Relaxed structures: I-42d CuGaS2(110) on F-43m ZnS(110)

1 cell of CuGaS2(110) on 2 of ZnS(110), with [1-1-1] along [1-1-2]; the film is strained by +2.7% and +1.2% in the plane and −1.5% along its normal. The learned potential PET-MAD placed the film on the substrate, for up to three pairs of terminations. DFT then relaxed up to 6 Å on each side of the interface, with the rest of the substrate held and the rest of the film rigid, and the same atoms of each slab alone.

The interface (12 Cu, 12 Ga, 44 S and 20 Zn atoms), relaxed in r2SCAN+rVV10:
88
Lattice="3.7975 5.3705 0 -3.7975 5.3705 0 0 0 53.76" pbc="T T F"
S -0.002 4.121 7.055
S -0.002 9.491 7.055
Zn -1.902 3.067 7.621
Zn 1.896 3.068 7.621
Zn 0.002 5.366 8.996
Zn 0.002 10.737 8.996
S -1.898 6.714 9.097
S 1.9 6.714 9.097
Zn -1.898 2.696 11.003
Zn 1.9 2.696 11.003
S 0.001 4.047 10.954
S 0.001 9.418 10.954
Zn 0 0 12.874
Zn 0 5.37 12.874
S -1.899 6.713 12.874
S 1.899 6.713 12.874
Zn -1.899 2.685 14.773
Zn 1.899 2.685 14.773
S 0 4.028 14.773
S 0 9.398 14.773
Zn 0 0 16.672
Zn 0 5.37 16.672
S -1.899 6.713 16.672
S 1.899 6.713 16.672
Zn -1.899 2.685 18.57
Zn 1.899 2.685 18.57
S 0 4.028 18.57
S 0 9.398 18.57
Zn 0.002 5.371 20.467
Zn 3.793 5.372 20.463
S -1.9 6.714 20.474
S 1.898 6.711 20.458
Zn 1.902 2.711 22.35
S -0.012 4.026 22.368
Zn 1.893 8.028 22.377
S 0.01 9.398 22.353
Zn 0.06 5.395 24.241
Zn 3.721 5.345 24.269
S -1.913 6.706 24.273
S 1.904 6.74 24.273
S 0.003 3.973 26.142
Ga -1.816 8.077 26.142
Cu 1.877 8.055 26.136
S 0.015 9.381 26.145
Ga -0.002 5.387 27.991
Cu 3.783 5.37 27.975
S -1.913 6.68 27.962
S 1.899 6.683 27.977
Cu 1.893 2.684 29.809
S -0.009 3.997 29.814
Ga 1.886 8.05 29.82
S -0.007 9.366 29.818
Cu -0.006 5.373 31.665
Ga 3.79 5.359 31.663
S -1.907 6.681 31.657
S 1.895 6.683 31.666
S -0.003 3.997 33.505
Ga -1.904 8.044 33.509
Cu 1.891 8.06 33.51
S -0.009 9.367 33.515
Ga -0.007 5.359 35.357
Cu 3.792 5.373 35.359
S -1.902 6.683 35.361
S 1.89 6.681 35.351
Cu 1.891 2.689 37.204
S -0.009 3.997 37.209
Ga 1.893 8.044 37.203
S -0.003 9.367 37.199
S -1.907 6.681 39.045
Cu -0.006 5.373 39.053
Ga 3.79 5.359 39.051
S 1.895 6.683 39.055
S -0.003 3.997 40.893
Ga -1.904 8.044 40.897
Cu 1.891 8.06 40.898
S -0.009 9.367 40.903
Ga 0.016 5.35 42.749
S -1.892 6.664 42.746
S 1.891 6.696 42.729
Cu 3.781 5.374 42.785
S 0.016 3.948 44.573
Ga 1.861 8.085 44.592
S -0.076 9.318 44.604
Cu -1.961 7.827 44.742
Ga 0.123 0.427 45.892
Cu -0.053 5.735 45.916
S 1.926 6.728 46.415
S -1.879 6.696 46.716

The strained slab of I-42d CuGaS2(110) alone (12 Cu, 12 Ga and 24 S atoms), relaxed in r2SCAN+rVV10:
48
Lattice="3.7975 5.3705 0 -3.7975 5.3705 0 0 0 34.56" pbc="T T F"
S 0.015 9.378 6.847
S 0.015 4.028 7.137
Cu -1.964 3.033 7.624
Ga 2.014 3.096 7.659
Cu -0.073 10.53 8.808
Ga -0.043 5.383 8.962
S -1.98 6.622 8.958
S 1.903 6.63 8.988
Cu 1.87 2.67 10.781
S -0.015 4.006 10.829
Ga 1.907 8.031 10.818
S -0.001 9.343 10.811
Cu -0.012 5.365 12.665
Ga 3.784 5.352 12.663
S -1.913 6.673 12.657
S 1.889 6.676 12.666
S -0.009 3.989 14.505
Ga -1.91 8.037 14.509
Cu 1.885 8.052 14.509
S -0.015 9.36 14.515
Ga -0.013 5.352 16.357
Cu 3.785 5.365 16.359
S -1.908 6.676 16.361
S 1.884 6.673 16.351
Cu 1.885 2.682 18.204
S -0.015 3.989 18.209
Ga 1.887 8.037 18.203
S -0.009 9.36 18.199
S -1.913 6.673 20.045
Cu -0.012 5.365 20.053
Ga 3.784 5.352 20.051
S 1.889 6.676 20.055
S -0.009 3.989 21.893
Ga -1.91 8.037 21.897
Cu 1.885 8.052 21.898
S -0.015 9.36 21.903
Ga 0.01 5.342 23.749
S -1.898 6.656 23.746
S 1.885 6.689 23.729
Cu 3.775 5.366 23.785
S 0.01 3.94 25.573
Ga 1.855 8.077 25.592
S -0.082 9.31 25.604
Cu -1.967 7.819 25.742
Ga 0.117 0.42 26.892
Cu -0.059 5.728 26.916
S 1.92 6.72 27.415
S -1.885 6.688 27.716
